Computed properties of Na2Be2AsP (C2/m)

Na2Be2AsP was modelled from NaBeP (P63/mmc; itself a constructed crystal) by replacing 50% of the P by As in an ordered pattern.

How was it computed?
Structure relaxed by r2SCAN in our DFT code. Relaxed separately: the hybrid HSE06 (our DFT code) and PBEsol (our DFT code).

Computing times, on virtual CPUs of a shared AMD EPYC server
Method | k-points | One run
r2SCAN (our DFT code) | 7×7×7 | 2.1 min on 1 CPU
PBEsol (our DFT code) | 7×7×7 | 79 s on 1 CPU
SCAN (VASP) | 7×7×7 | not given
DD-r2SCANH (VASP) | 4×4×4 | not given
HSE06 (our DFT code) | 4×4×4 | 2 min on 2 CPUs
One run is the wall time to compute the 12-atom cell from scratch, at fixed geometry with those k-points, plus any analysis of its bands, orbitals and charges, which differs between methods. One run of DD-r2SCANH (VASP) leaves out the run for its permittivity. Semilocal runs correct the energies, forces and stresses of HSE06 (our DFT code) for a coarse k-mesh, and a single run's time leaves them out.

The formation energy's elemental references include orthorhombic P. The HSE06 k-mesh is coarse, which can put its gap about 0.05 eV off.

Where are the atoms?
data_Na2Be2AsP
_symmetry_space_group_name_H-M 'C2/m'
_symmetry_Int_Tables_number 12
_cell_length_a 18.789
_cell_length_b 3.745
_cell_length_c 6.488
_cell_angle_alpha 90
_cell_angle_beta 110.2
_cell_angle_gamma 90
loop_
_atom_site_label
_atom_site_fract_x
_atom_site_fract_y
_atom_site_fract_z
Be1 0.3752 0 0.0491
Be2 0.1252 0 0.4664
Na1 0.2497 0 0.2477
Na2 0 0 0
Na3 0 0.5 0.5
As1 0.6249 0 0.2916
P1 0.1252 0 0.7922

What is known of its stability?
At 0 K, r2SCAN finds no imaginary vibration at the zone centre.

What does the calculation predict?
Property | Method and value
Band gap (eV) | r2SCAN gives 1.60, HSE06 gives 1.94, PBEsol gives 1.18
Formation energy (eV/atom) | r2SCAN gives −0.560, HSE06 gives −0.515, PBEsol gives −0.413
Volume per atom (Å³) | r2SCAN gives 17.86, HSE06 gives 17.91, PBEsol gives 17.68
Mean static permittivity | r2SCAN gives 10.6
Bulk modulus (GPa) | HSE06 gives 51, PBEsol gives 50
Harmonic-mean electron mass (m_e) | r2SCAN gives 0.557, HSE06 gives 0.525, PBEsol gives 0.545

In r2SCAN the gap is indirect; the valence edge is mainly As p and P p; the conduction edge is mainly Na s and Be p.